Relaxed point defects in Sc2S3 (Fddd)

Each is one defect in a periodic cell, named by the atoms that it adds and removes. Nearby atoms may have rearranged, and its site needn't be the most stable one. Unless it was free, the lattice is the bulk crystal's, which may come from another functional.

N in place of one S atom (NS35Sc24, charge -1), loosely relaxed in r2SCAN:
60
Lattice="0 -10.4178 0 0 -5.2089 11.0604 -11.1209 -5.2089 0" pbc="T T T"
Sc -2.77 -3.907 0.901
S -10.098 -11.787 1.002
S -2.699 -11.772 0.972
S -6.527 -11.73 0.978
Sc -6.612 -9.112 0.993
S -6.417 -6.524 0.985
S -2.83 -6.461 0.977
S -10.208 -6.443 1.004
Sc -10.141 -14.316 1.058
Sc -4.625 -11.714 2.705
Sc -0.908 -6.506 2.712
Sc -8.296 -5.97 2.723
N -8.837 -14.313 2.757
Sc -8.306 -12.218 2.803
Sc -0.907 -11.724 2.811
S -8.305 -9.144 2.762
S -4.74 -9.119 2.758
S -0.937 -9.114 2.763
Sc -4.631 -6.523 2.816
S -4.556 -3.909 2.762
S -0.99 -3.905 2.759
S -10.091 -16.853 4.509
Sc -10.133 -14.319 4.461
S -10.22 -11.78 4.525
S -2.83 -11.767 4.546
S -6.412 -11.712 4.538
Sc -6.61 -9.126 4.526
S -6.531 -6.505 4.543
S -2.705 -6.453 4.548
Sc -2.766 -3.9 4.621
Sc -8.331 -16.922 6.422
Sc -4.633 -11.718 6.437
Sc -0.894 -6.526 6.43
S -8.386 -14.371 6.494
S -4.555 -14.28 6.514
S -4.713 -9.171 6.493
S -8.288 -9.061 6.516
S -0.853 -9.066 6.49
S -0.977 -3.959 6.516
Sc -6.475 -14.319 8.248
Sc -2.77 -9.109 8.204
S -10.107 -16.925 8.291
S -6.557 -16.923 8.287
Sc -10.196 -14.326 8.313
S -10.242 -11.715 8.289
S -6.414 -11.715 8.293
S -2.848 -11.718 8.292
Sc -10.191 -9.107 8.268
Sc -6.482 -9.11 8.336
S -2.678 -6.509 8.294
Sc -2.774 -14.326 8.375
S -8.292 -14.379 10.063
S -0.856 -14.367 10.084
S -4.712 -14.268 10.094
Sc -4.635 -11.723 10.149
S -4.557 -9.158 10.065
S -8.39 -9.068 10.094
S -0.98 -9.058 10.068
Sc -8.328 -16.938 10.159
Sc -0.887 -6.492 10.155

N in place of one S atom (NS35Sc24, charge +3), loosely relaxed in r2SCAN:
60
Lattice="0 -10.4178 0 0 -5.2089 11.0604 -11.1209 -5.2089 0" pbc="T T T"
Sc -10.355 -14.324 0.672
Sc -6.381 -9.172 0.837
S -6.414 -6.59 0.949
S -2.827 -6.493 0.919
S -10.195 -6.408 0.944
Sc -2.804 -3.917 0.896
S -10.024 -11.851 1.022
S -2.658 -11.782 0.979
S -6.482 -11.742 0.966
Sc -1.001 -6.526 2.54
Sc -8.298 -6.755 2.625
Sc -4.56 -11.734 2.707
S -8.206 -9.142 2.716
S -4.642 -9.131 2.735
S -0.938 -3.967 2.736
Sc -0.884 -11.768 2.791
Sc -8.204 -11.575 2.79
S -0.688 -9.111 2.777
Sc -4.622 -6.532 2.789
S -4.561 -3.931 2.75
N -9.485 -12.726 4.089
S -10.034 -16.913 4.465
S -2.769 -11.795 4.534
S -6.376 -11.675 4.528
S -6.552 -6.548 4.471
S -2.635 -6.513 4.479
Sc -6.37 -9.11 4.629
Sc -2.765 -3.936 4.576
S -10.176 -11.406 4.724
Sc -10.373 -14.489 4.857
Sc -8.298 -16.972 6.43
S -4.575 -14.308 6.447
Sc -4.583 -11.747 6.422
S -8.435 -14.403 6.487
S -4.665 -9.178 6.52
S -8.265 -9.114 6.46
S -0.978 -4.014 6.466
S -0.942 -9.098 6.587
Sc -1.095 -6.55 6.558
Sc -6.474 -14.351 8.198
S -10.284 -11.752 8.243
S -6.411 -11.757 8.245
Sc -10.18 -9.14 8.171
S -10.097 -16.962 8.272
S -6.529 -16.969 8.254
Sc -2.818 -14.325 8.274
S -2.829 -11.741 8.283
Sc -6.492 -9.164 8.333
Sc -2.825 -9.158 8.318
Sc -10.188 -14.364 8.413
S -2.788 -6.532 8.362
S -0.911 -14.385 10.008
S -4.672 -14.311 10.033
Sc -8.29 -16.97 10.112
S -8.245 -14.41 10.062
Sc -4.646 -11.751 10.085
S -4.617 -9.202 10.108
S -8.418 -9.115 10.073
S -0.981 -9.102 10.111
Sc -0.932 -6.565 10.122

N in place of one S atom (NS35Sc24, charge +2, atomic moments summing to 0.7 μB), loosely relaxed in r2SCAN:
60
Lattice="0 -10.4178 0 0 -5.2089 11.0604 -11.1209 -5.2089 0" pbc="T T T"
Sc -10.379 -14.298 0.697
Sc -6.387 -9.16 0.846
S -2.825 -6.481 0.944
Sc -2.797 -3.912 0.911
S -10.054 -11.824 0.989
S -2.677 -11.772 0.964
S -6.474 -11.727 0.952
S -6.421 -6.582 0.954
S -10.202 -6.387 0.956
Sc -8.303 -6.754 2.639
Sc -0.965 -6.504 2.612
Sc -4.562 -11.722 2.71
S -8.217 -9.14 2.728
S -4.651 -9.123 2.74
S -0.963 -3.929 2.736
Sc -0.905 -11.738 2.788
Sc -8.211 -11.6 2.772
S -0.752 -9.112 2.764
Sc -4.62 -6.522 2.795
S -4.565 -3.919 2.759
N -9.304 -12.951 3.938
S -10.046 -16.904 4.469
S -2.779 -11.788 4.544
S -6.365 -11.656 4.53
S -6.56 -6.539 4.479
S -2.679 -6.495 4.502
S -10.173 -11.65 4.552
Sc -6.385 -9.103 4.631
Sc -2.764 -3.929 4.581
Sc -10.368 -14.473 4.834
Sc -8.302 -16.961 6.445
Sc -4.596 -11.736 6.433
S -8.437 -14.41 6.524
S -4.58 -14.296 6.456
S -4.671 -9.169 6.524
S -8.254 -9.097 6.475
Sc -1.043 -6.561 6.523
S -0.963 -4.022 6.462
S -0.942 -9.102 6.594
Sc -6.488 -14.35 8.209
Sc -10.167 -9.148 8.172
S -10.104 -16.969 8.277
S -6.529 -16.963 8.27
Sc -2.814 -14.325 8.269
S -10.288 -11.755 8.265
S -6.407 -11.749 8.264
S -2.829 -11.737 8.288
Sc -6.494 -9.155 8.344
Sc -2.822 -9.146 8.313
S -2.757 -6.527 8.331
Sc -10.187 -14.365 8.411
S -0.91 -14.381 10.002
S -4.67 -14.299 10.037
Sc -8.302 -16.967 10.12
S -8.249 -14.405 10.081
Sc -4.634 -11.737 10.107
S -4.611 -9.187 10.107
S -8.424 -9.11 10.09
S -0.985 -9.094 10.115
Sc -0.928 -6.558 10.125

N in place of one S atom (NS35Sc24, charge +1), loosely relaxed in r2SCAN:
60
Lattice="0 -10.4178 0 0 -5.2089 11.0604 -11.1209 -5.2089 0" pbc="T T T"
Sc -10.112 -14.28 0.86
S -10.1 -11.723 0.893
Sc -6.497 -9.134 0.939
Sc -2.833 -3.833 0.896
S -6.568 -11.701 1.012
S -2.688 -11.685 1.04
S -6.434 -6.583 0.983
S -10.305 -6.397 1.029
S -2.846 -6.399 0.969
Sc -0.925 -6.272 2.64
S -8.333 -14.377 2.736
Sc -4.657 -11.71 2.742
Sc -8.344 -6.545 2.715
Sc -8.401 -11.818 2.766
S -8.316 -9.174 2.79
S -4.708 -9.114 2.781
Sc -4.641 -6.499 2.813
S -4.572 -3.88 2.772
S -0.982 -3.793 2.807
Sc -0.924 -11.738 2.905
S -0.601 -8.703 2.945
N -10.792 -12.654 3.86
S -6.551 -6.572 4.546
S -2.728 -6.398 4.517
S -10.121 -16.883 4.574
S -6.495 -11.687 4.561
S -2.855 -11.725 4.576
Sc -6.507 -9.133 4.61
Sc -9.995 -14.359 4.744
Sc -2.827 -3.874 4.652
Sc -1.022 -6.585 6.433
Sc -8.294 -16.948 6.464
S -4.57 -14.277 6.536
Sc -4.666 -11.723 6.463
S -4.689 -9.175 6.513
S -8.283 -9.077 6.506
S -0.831 -9.111 6.538
S -0.969 -4.018 6.481
S -8.336 -14.345 6.577
S -10.288 -11.725 8.229
Sc -2.763 -9.152 8.246
Sc -10.198 -9.12 8.219
S -10.098 -16.929 8.283
S -6.517 -16.928 8.292
Sc -6.449 -14.327 8.307
S -6.424 -11.718 8.317
S -2.849 -11.732 8.298
Sc -6.477 -9.121 8.338
S -2.709 -6.526 8.28
Sc -10.195 -14.329 8.394
Sc -2.763 -14.315 8.357
Sc -8.308 -16.917 10.125
S -8.263 -14.358 10.101
S -0.844 -14.353 10.095
S -4.659 -14.28 10.119
S -8.39 -9.071 10.06
S -4.572 -9.148 10.078
S -0.989 -9.044 10.116
Sc -4.633 -11.718 10.156
Sc -0.916 -6.492 10.152

Cr in place of one Sc atom (CrS36Sc23, charge +3, atomic moments summing to 2 μB), loosely relaxed in r2SCAN:
60
Lattice="0 -10.4178 0 0 -5.2089 11.0604 -11.1209 -5.2089 0" pbc="T T T"
Cr -10.193 -14.322 0.908
Sc -6.489 -9.119 0.904
Sc -2.774 -3.894 0.902
S -10.156 -11.879 0.956
S -6.536 -11.685 0.97
S -2.722 -11.745 0.972
S -6.428 -6.557 0.975
S -2.84 -6.454 0.974
S -10.224 -6.354 0.95
S -8.481 -14.327 2.665
Sc -4.63 -11.719 2.714
S -0.783 -9.104 2.66
Sc -8.343 -6.497 2.692
Sc -0.924 -6.523 2.693
Sc -8.34 -11.722 2.791
Sc -0.921 -11.709 2.794
S -8.28 -9.109 2.752
S -4.713 -9.122 2.771
Sc -4.638 -6.507 2.814
S -4.546 -3.899 2.773
S -0.982 -3.903 2.751
S -10.147 -16.883 4.541
S -10.246 -11.766 4.536
S -6.441 -11.686 4.549
S -2.829 -11.747 4.547
S -6.559 -6.553 4.542
S -2.718 -6.46 4.544
Sc -10.194 -14.324 4.607
Sc -6.503 -9.119 4.626
Sc -2.763 -3.892 4.63
Sc -8.344 -16.934 6.428
Sc -4.63 -11.718 6.435
Sc -0.92 -6.496 6.427
S -8.388 -14.369 6.489
S -4.544 -14.278 6.535
S -4.714 -9.159 6.532
S -8.289 -9.073 6.522
S -0.871 -9.059 6.491
S -0.97 -3.937 6.527
Sc -6.479 -14.337 8.246
Sc -2.784 -9.095 8.247
S -10.13 -16.915 8.294
S -6.575 -16.947 8.301
Sc -10.194 -14.316 8.338
S -10.264 -11.718 8.291
S -6.416 -11.724 8.299
S -2.852 -11.705 8.302
Sc -10.188 -9.113 8.279
S -2.69 -6.482 8.305
Sc -2.751 -14.295 8.39
Sc -6.518 -9.127 8.384
S -8.292 -14.378 10.08
S -4.689 -14.284 10.089
S -8.452 -9.089 10.149
S -4.581 -9.149 10.089
S -0.974 -9.06 10.078
Sc -8.361 -16.948 10.162
S -0.812 -14.348 10.153
Sc -4.636 -11.715 10.156
Sc -0.906 -6.488 10.167

Cr in place of one Sc atom (CrS36Sc23, charge +1, atomic moments summing to 2 μB), relaxed in r2SCAN:
60
Lattice="0 -10.4178 0 0 -5.2089 11.0604 -11.1209 -5.2089 0" pbc="T T T"
Cr -10.198 -14.319 0.921
Sc -6.486 -9.113 0.914
Sc -2.779 -3.895 0.914
S -10.148 -11.882 0.958
S -2.713 -11.753 0.976
S -6.553 -11.674 0.974
S -6.418 -6.553 0.976
S -2.844 -6.456 0.974
S -10.239 -6.337 0.958
S -8.49 -14.326 2.647
S -0.771 -9.11 2.644
Sc -4.636 -11.714 2.709
S -8.287 -9.115 2.75
Sc -8.347 -6.499 2.69
Sc -0.916 -6.514 2.688
S -0.974 -3.903 2.75
Sc -8.351 -11.726 2.803
Sc -0.915 -11.718 2.803
S -4.708 -9.114 2.775
Sc -4.631 -6.506 2.82
S -4.559 -3.898 2.772
S -10.13 -16.875 4.544
S -10.255 -11.763 4.541
S -2.836 -11.757 4.544
S -6.435 -11.683 4.547
S -6.564 -6.555 4.54
S -2.701 -6.467 4.544
Sc -10.191 -14.319 4.595
Sc -6.502 -9.119 4.618
Sc -2.764 -3.904 4.615
Sc -8.345 -16.932 6.445
Sc -4.635 -11.709 6.446
Sc -0.915 -6.491 6.443
S -8.399 -14.37 6.489
S -4.54 -14.267 6.529
S -4.721 -9.153 6.526
S -8.284 -9.069 6.53
S -0.864 -9.053 6.496
S -0.978 -3.935 6.52
Sc -6.483 -14.337 8.241
Sc -2.788 -9.099 8.241
S -10.131 -16.926 8.292
S -6.569 -16.949 8.305
Sc -10.191 -14.324 8.344
S -10.255 -11.724 8.298
S -6.422 -11.729 8.297
S -2.846 -11.71 8.299
Sc -10.198 -9.116 8.286
S -2.695 -6.489 8.301
Sc -2.745 -14.306 8.383
Sc -6.51 -9.132 8.384
S -8.282 -14.38 10.082
S -4.694 -14.282 10.083
Sc -4.634 -11.719 10.146
S -4.572 -9.154 10.09
S -8.451 -9.089 10.144
S -0.985 -9.051 10.079
Sc -8.363 -16.951 10.154
S -0.817 -14.34 10.153
Sc -0.905 -6.481 10.156

Cr in place of one Sc atom (CrS36Sc23, charge -1, atomic moments summing to 3.4 μB), relaxed in r2SCAN:
60
Lattice="0 -10.4178 0 0 -5.2089 11.0604 -11.1209 -5.2089 0" pbc="T T T"
Sc -10.195 -14.322 0.905
Sc -6.535 -9.115 0.889
Sc -2.731 -3.91 0.885
S -10.142 -11.765 0.984
S -2.691 -11.775 0.962
S -6.575 -11.667 0.956
S -6.424 -6.551 0.98
S -10.239 -6.462 0.983
S -2.842 -6.472 0.975
Sc -4.635 -11.72 2.668
S -4.718 -9.113 2.739
Sc -8.334 -6.499 2.723
Sc -0.93 -6.525 2.719
S -4.548 -3.908 2.739
S -8.412 -14.319 2.774
Sc -8.337 -11.72 2.812
Sc -0.922 -11.727 2.81
S -8.28 -9.11 2.773
S -0.854 -9.124 2.773
Sc -4.631 -6.512 2.818
S -0.987 -3.915 2.772
S -10.134 -16.888 4.549
S -10.254 -11.769 4.545
S -2.855 -11.77 4.531
S -6.413 -11.676 4.534
Sc -10.193 -14.329 4.647
Sc -6.48 -9.113 4.617
S -6.548 -6.555 4.556
S -2.715 -6.474 4.554
Sc -2.789 -3.915 4.616
Sc -4.632 -11.716 6.449
Sc -8.378 -16.922 6.482
S -4.586 -14.272 6.507
S -4.678 -9.161 6.506
S -8.258 -9.061 6.508
Sc -0.886 -6.514 6.482
S -1.009 -3.956 6.509
S -8.457 -14.363 6.556
S -0.794 -9.079 6.57
Sc -6.549 -14.308 8.242
Sc -10.197 -9.107 8.249
Sc -2.724 -9.132 8.242
S -10.152 -16.973 8.272
S -6.56 -16.916 8.292
Cr -10.187 -14.333 8.334
Sc -2.795 -14.344 8.35
S -10.239 -11.658 8.265
S -6.421 -11.703 8.29
S -2.846 -11.739 8.294
S -2.705 -6.525 8.295
Sc -6.474 -9.097 8.351
S -8.323 -14.353 10.05
S -0.947 -9.091 10.048
Sc -8.413 -16.904 10.083
S -0.881 -14.388 10.096
S -4.724 -14.277 10.073
Sc -4.635 -11.721 10.133
S -4.547 -9.167 10.075
S -8.384 -9.058 10.092
Sc -0.848 -6.547 10.083

Cr in place of one Sc atom (CrS36Sc23, atomic moments summing to 2.7 μB), relaxed in r2SCAN:
60
Lattice="0 -10.4178 0 0 -5.2089 11.0604 -11.1209 -5.2089 0" pbc="T T T"
Cr -10.189 -14.319 0.944
Sc -6.488 -9.118 0.916
Sc -2.77 -3.896 0.915
S -10.145 -11.883 0.962
S -2.719 -11.758 0.98
S -6.551 -11.674 0.971
S -6.421 -6.557 0.978
S -2.845 -6.456 0.971
S -10.239 -6.337 0.957
S -8.481 -14.317 2.658
Sc -4.64 -11.71 2.713
S -8.291 -9.112 2.749
S -0.782 -9.111 2.654
Sc -8.347 -6.495 2.691
Sc -0.923 -6.516 2.688
Sc -8.342 -11.717 2.802
Sc -0.916 -11.715 2.8
S -4.704 -9.107 2.775
Sc -4.63 -6.503 2.819
S -4.557 -3.896 2.771
S -0.971 -3.897 2.751
S -10.134 -16.88 4.536
S -10.254 -11.773 4.533
S -2.835 -11.76 4.542
S -6.435 -11.686 4.547
S -6.564 -6.56 4.54
S -2.704 -6.468 4.541
Sc -10.193 -14.326 4.595
Sc -6.502 -9.123 4.614
Sc -2.761 -3.907 4.615
Sc -0.916 -6.498 6.449
Sc -8.35 -16.927 6.452
S -8.397 -14.366 6.492
S -4.546 -14.267 6.525
Sc -4.634 -11.713 6.453
S -4.716 -9.157 6.525
S -8.283 -9.064 6.527
S -0.865 -9.058 6.494
S -0.977 -3.942 6.528
Sc -6.484 -14.343 8.242
Sc -2.784 -9.087 8.243
S -10.138 -16.927 8.292
S -6.564 -16.948 8.301
Sc -10.191 -14.322 8.34
S -10.254 -11.716 8.296
S -6.425 -11.735 8.294
S -2.842 -11.695 8.296
Sc -10.192 -9.112 8.288
S -2.701 -6.482 8.299
Sc -2.752 -14.298 8.38
Sc -6.509 -9.134 8.379
Sc -8.362 -16.943 10.148
S -8.282 -14.373 10.081
S -0.819 -14.36 10.148
S -4.696 -14.282 10.084
Sc -4.635 -11.721 10.138
S -4.57 -9.159 10.089
S -8.444 -9.076 10.146
S -0.982 -9.063 10.075
Sc -0.91 -6.495 10.153

Cr in place of one Sc atom (CrS36Sc23, charge +2, atomic moments summing to 2.7 μB), loosely relaxed in r2SCAN:
60
Lattice="0 -10.4178 0 0 -5.2089 11.0604 -11.1209 -5.2089 0" pbc="T T T"
Sc -10.195 -14.325 0.899
Sc -6.537 -9.097 0.882
Sc -2.735 -3.93 0.881
S -10.15 -11.763 0.979
S -2.695 -11.783 0.956
S -6.566 -11.659 0.964
S -10.231 -6.472 0.981
S -6.436 -6.534 0.973
S -2.831 -6.489 0.971
Sc -4.633 -11.718 2.679
S -4.736 -9.115 2.735
Sc -8.336 -6.499 2.723
Sc -0.929 -6.523 2.719
S -4.529 -3.901 2.735
S -8.416 -14.323 2.769
Sc -8.351 -11.712 2.812
Sc -0.915 -11.731 2.806
S -8.271 -9.102 2.774
S -0.854 -9.119 2.766
Sc -4.635 -6.511 2.805
S -0.994 -3.923 2.769
S -2.843 -11.766 4.531
S -6.424 -11.665 4.54
S -10.137 -16.886 4.556
Sc -10.199 -14.324 4.622
S -10.258 -11.765 4.55
Sc -6.482 -9.104 4.628
S -6.541 -6.536 4.56
S -2.729 -6.478 4.56
Sc -2.784 -3.911 4.626
Sc -8.357 -16.915 6.448
Sc -4.63 -11.721 6.427
Sc -0.922 -6.531 6.438
S -4.588 -14.282 6.51
S -4.671 -9.158 6.504
S -8.28 -9.056 6.521
S -0.985 -3.964 6.512
S -8.49 -14.347 6.582
S -0.784 -9.102 6.58
Sc -10.196 -9.178 8.24
Sc -2.739 -9.144 8.25
S -6.567 -16.908 8.293
S -10.125 -16.822 8.294
Cr -10.195 -14.362 8.303
Sc -6.526 -14.294 8.258
S -10.249 -11.783 8.275
S -2.856 -11.751 8.294
S -6.405 -11.684 8.291
S -2.694 -6.532 8.3
Sc -2.789 -14.353 8.352
Sc -6.474 -9.078 8.353
S -8.354 -14.336 10.036
S -0.903 -9.107 10.034
Sc -8.377 -16.88 10.135
S -0.863 -14.387 10.072
S -4.714 -14.284 10.082
S -4.553 -9.159 10.079
S -8.408 -9.045 10.069
Sc -0.878 -6.557 10.132
Sc -4.634 -11.722 10.154

As in place of one S atom (AsS35Sc24, charge +1), loosely relaxed in r2SCAN:
60
Lattice="0 -10.4178 0 0 -5.2089 11.0604 -11.1209 -5.2089 0" pbc="T T T"
Sc -10.172 -14.322 0.503
S -10.134 -11.718 0.894
Sc -6.451 -9.121 0.922
S -10.264 -6.506 0.893
Sc -2.798 -3.9 0.923
S -6.562 -11.694 1.007
S -2.683 -11.737 1.026
S -6.432 -6.558 0.987
S -2.809 -6.467 0.988
Sc -4.635 -11.711 2.722
Sc -8.395 -6.599 2.701
Sc -0.857 -6.445 2.702
As -8.831 -14.321 2.761
Sc -0.849 -11.79 2.825
Sc -8.393 -11.625 2.821
S -8.276 -9.113 2.759
S -4.665 -9.112 2.763
S -0.157 -9.116 2.761
Sc -4.627 -6.51 2.804
S -4.588 -3.902 2.76
S -0.969 -3.905 2.763
S -2.809 -11.77 4.531
S -6.438 -11.675 4.541
S -6.562 -6.544 4.516
S -2.683 -6.498 4.506
S -10.13 -16.925 4.633
S -10.267 -11.725 4.628
Sc -6.453 -9.111 4.599
Sc -2.799 -3.921 4.597
Sc -10.171 -14.321 5.019
Sc -4.625 -11.71 6.438
Sc -8.293 -16.94 6.455
S -4.589 -14.273 6.476
S -4.659 -9.151 6.475
S -8.238 -9.073 6.479
Sc -0.961 -6.504 6.451
S -1.013 -3.946 6.475
S -8.342 -14.355 6.613
S -0.905 -9.084 6.602
Sc -10.192 -9.112 8.109
S -10.096 -16.926 8.291
S -6.502 -16.93 8.294
Sc -6.435 -14.331 8.287
Sc -2.812 -14.331 8.298
S -10.282 -11.717 8.294
S -6.401 -11.721 8.29
S -2.85 -11.726 8.292
Sc -6.431 -9.116 8.298
Sc -2.816 -9.118 8.283
S -2.751 -6.517 8.291
Sc -10.189 -14.319 8.473
S -0.907 -14.356 9.986
S -8.344 -9.082 9.969
Sc -8.297 -16.917 10.131
S -8.24 -14.364 10.109
S -4.656 -14.28 10.105
Sc -4.627 -11.719 10.144
S -4.589 -9.156 10.111
S -1.015 -9.079 10.105
Sc -0.964 -6.521 10.136

As in place of one S atom (AsS35Sc24, charge +3), loosely relaxed in r2SCAN:
60
Lattice="0 -10.4178 0 0 -5.2089 11.0604 -11.1209 -5.2089 0" pbc="T T T"
Sc -10.359 -14.366 0.839
Sc -6.49 -9.16 0.896
S -2.741 -11.754 1.008
S -10.286 -6.471 0.983
S -6.497 -6.461 0.978
S -2.862 -6.465 1.018
Sc -2.784 -3.904 0.952
S -10.084 -11.853 1.071
S -6.614 -11.698 1.051
As -7.178 -4.204 1.163
S -4.741 -9.07 2.743
Sc -8.432 -6.624 2.725
Sc -0.943 -6.514 2.74
Sc -4.615 -11.687 2.756
Sc -0.951 -11.747 2.83
S -8.304 -9.083 2.771
S -0.777 -9.13 2.815
S -4.629 -3.892 2.789
S -1.004 -3.917 2.801
Sc -8.382 -11.5 2.917
Sc -4.606 -6.487 2.889
S -6.614 -6.511 4.521
S -10.12 -16.831 4.555
S -10.255 -11.833 4.598
S -2.85 -11.758 4.574
S -6.458 -11.649 4.567
S -2.733 -6.465 4.586
Sc -2.805 -3.9 4.638
Sc -6.458 -9.071 4.657
Sc -10.371 -14.344 4.845
Sc -8.343 -16.918 6.492
S -8.45 -14.353 6.525
S -4.606 -14.276 6.515
Sc -4.644 -11.716 6.462
S -4.674 -9.138 6.496
Sc -0.975 -6.495 6.494
S -1.006 -3.945 6.513
S -8.275 -9.057 6.556
S -0.926 -9.081 6.585
Sc -6.51 -14.299 8.244
Sc -10.272 -9.143 8.179
S -6.57 -16.913 8.341
Sc -2.835 -14.336 8.346
S -10.285 -11.713 8.325
S -6.416 -11.698 8.319
S -2.831 -11.726 8.291
Sc -6.422 -9.098 8.31
Sc -2.807 -9.113 8.301
S -2.76 -6.513 8.316
S -10.134 -16.963 8.351
Sc -10.212 -14.315 8.424
S -0.895 -14.364 10.069
S -8.293 -14.349 10.127
S -4.726 -14.262 10.115
Sc -4.566 -11.713 10.1
S -4.582 -9.16 10.112
S -1.007 -9.084 10.121
Sc -8.371 -16.883 10.16
S -8.34 -9.12 10.204
Sc -0.982 -6.531 10.151

As in place of one S atom (AsS35Sc24, charge +2, atomic moments summing to 0.6 μB), loosely relaxed in r2SCAN:
60
Lattice="0 -10.4178 0 0 -5.2089 11.0604 -11.1209 -5.2089 0" pbc="T T T"
Sc -10.221 -14.438 0.462
Sc -6.407 -9.163 0.912
S -10.275 -6.548 0.88
Sc -2.805 -3.905 0.925
S -10.045 -11.872 0.989
S -6.571 -11.728 1.048
S -2.69 -11.739 1.017
S -6.412 -6.585 0.962
S -2.792 -6.472 0.983
Sc -8.343 -6.657 2.609
Sc -4.619 -11.708 2.724
Sc -0.883 -6.443 2.716
As -8.954 -14.319 2.761
Sc -0.874 -11.796 2.809
S -8.268 -9.112 2.76
S -4.642 -9.107 2.765
S -0.236 -9.119 2.76
Sc -4.608 -6.503 2.799
S -4.592 -3.896 2.76
S -0.957 -3.909 2.761
Sc -8.338 -11.566 2.915
S -10.046 -16.777 4.542
S -2.796 -11.767 4.536
S -6.568 -6.519 4.473
S -2.689 -6.499 4.514
S -10.279 -11.685 4.64
S -6.415 -11.657 4.568
Sc -6.411 -9.08 4.613
Sc -2.807 -3.918 4.595
Sc -10.224 -14.213 5.059
Sc -8.269 -16.906 6.453
S -4.599 -14.273 6.467
Sc -4.604 -11.71 6.455
S -4.656 -9.147 6.481
S -8.234 -9.04 6.459
Sc -0.992 -6.485 6.474
S -1.014 -3.934 6.465
S -8.359 -14.327 6.612
S -0.924 -9.077 6.62
Sc -10.188 -9.109 8.09
S -10.082 -16.924 8.292
S -6.495 -16.93 8.293
Sc -6.443 -14.32 8.28
Sc -2.826 -14.325 8.282
S -10.296 -11.715 8.294
S -6.398 -11.722 8.292
S -2.827 -11.726 8.294
Sc -6.437 -9.126 8.302
Sc -2.832 -9.123 8.299
S -2.78 -6.516 8.291
Sc -10.185 -14.319 8.493
S -0.924 -14.359 9.968
S -8.357 -9.109 9.968
Sc -8.273 -16.949 10.132
S -8.237 -14.396 10.131
S -4.657 -14.281 10.097
Sc -4.607 -11.715 10.13
S -4.599 -9.153 10.121
S -1.02 -9.087 10.114
Sc -0.997 -6.536 10.109

As in place of one S atom (AsS71Sc48, atomic moments summing to 0.6 μB), relaxed in r2SCAN:
120
Lattice="-7.4139 -5.2089 11.0604 7.4139 -5.2089 11.0604 3.707 10.4178 11.0604" pbc="T T T"
Sc -0.926 -1.282 2.828
S 1.001 -1.268 4.565
Sc 0.975 1.264 4.658
Sc 2.801 -1.314 6.459
S 2.739 1.239 6.527
S -0.87 1.334 6.514
Sc -2.78 -3.906 8.345
S -2.844 -1.304 8.281
S 1 -1.304 8.293
S 4.579 -1.307 8.304
S 0.831 3.907 8.306
Sc 4.636 -3.91 8.355
Sc 0.924 1.306 8.356
S -0.866 -3.951 10.078
S 6.553 -3.952 10.083
S -4.691 -3.865 10.077
S 2.722 -3.86 10.082
Sc 2.781 -1.299 10.141
S 2.84 1.263 10.074
S -0.984 1.354 10.082
S 2.713 6.561 10.08
Sc -6.479 -3.901 11.977
Sc 0.929 -3.903 11.972
S 0.995 -1.346 12.033
S -2.781 -1.25 11.988
S 4.567 -1.238 12.024
Sc -2.772 1.309 11.969
Sc 4.617 1.322 11.966
S 4.687 3.877 12.034
S 0.864 3.964 12.044
Sc 0.922 6.522 11.977
Sc 6.473 -1.236 13.727
S -4.688 -3.918 13.826
S -0.849 -3.903 13.824
S 2.717 -3.903 13.82
Sc -4.568 -1.326 13.806
Sc -0.905 -1.294 13.766
S -0.989 1.31 13.823
S 2.84 1.317 13.819
S 6.404 1.335 13.816
Sc 2.776 3.921 13.769
S 2.711 6.53 13.828
Sc -0.922 -6.509 13.881
S 6.602 -3.848 13.874
Sc 2.783 -1.293 13.874
Sc -0.926 3.913 13.885
Sc 6.482 3.921 13.875
S -2.833 -6.56 15.616
S 0.989 -6.46 15.61
S 4.577 -6.546 15.61
S -2.694 -1.257 15.594
S 0.879 -1.343 15.613
S 4.678 -1.245 15.592
S 4.57 3.868 15.609
S 0.986 3.961 15.612
Sc 0.935 -3.9 15.673
As 8.354 -1.235 15.672
Sc -2.777 1.296 15.666
Sc 4.619 1.308 15.672
Sc 0.928 6.519 15.677
Sc 2.78 -6.508 17.502
Sc -0.922 -1.304 17.497
Sc 6.403 -1.322 17.539
Sc 2.779 3.909 17.503
S -0.859 -3.862 17.569
S 2.722 -3.95 17.573
S 6.414 1.246 17.57
S -4.587 1.327 17.56
S -0.993 1.256 17.57
S 2.834 1.352 17.57
S 2.723 6.468 17.57
S 6.554 6.548 17.573
S -0.867 6.558 17.565
S 0.998 -6.513 19.349
Sc -2.769 -3.909 19.304
Sc 4.631 -3.913 19.309
Sc 0.92 1.305 19.298
Sc 8.327 1.293 19.303
Sc 4.636 6.51 19.303
Sc 0.929 -3.907 19.413
S -2.71 -1.303 19.352
S 0.857 -1.3 19.356
S 4.656 -1.305 19.401
Sc -2.786 1.294 19.409
Sc 4.624 1.302 19.414
S -2.853 3.899 19.351
S 0.995 3.91 19.353
S 4.563 3.906 19.355
S 8.412 3.903 19.358
S 2.839 -3.957 21.145
S -0.986 -3.856 21.146
S -0.872 1.259 21.139
S 6.541 1.263 21.144
S 2.713 1.355 21.14
Sc 2.791 -6.513 21.194
Sc -0.925 -1.299 21.205
Sc 6.48 -1.3 21.216
Sc 2.78 3.911 21.206
Sc 10.2 3.908 21.207
Sc 0.927 1.303 23.033
S 1.004 -6.565 23.072
S 0.866 -1.253 23.099
S 4.695 -1.341 23.109
S 0.991 3.861 23.101
S 8.41 3.878 23.108
S -2.845 3.958 23.111
S 4.575 3.955 23.099
Sc 2.78 -1.308 24.83
Sc -0.917 3.906 24.833
Sc 6.487 3.915 24.832
S 2.859 -3.913 24.875
S -0.857 1.308 24.885
S 2.711 1.301 24.885
S 6.557 1.312 24.889
S 4.571 -1.351 26.675
S 0.985 -1.258 26.67
Sc 0.931 1.3 26.737
Sc 2.776 -1.313 28.562
S 2.721 1.246 28.631
Sc 4.636 1.3 30.359
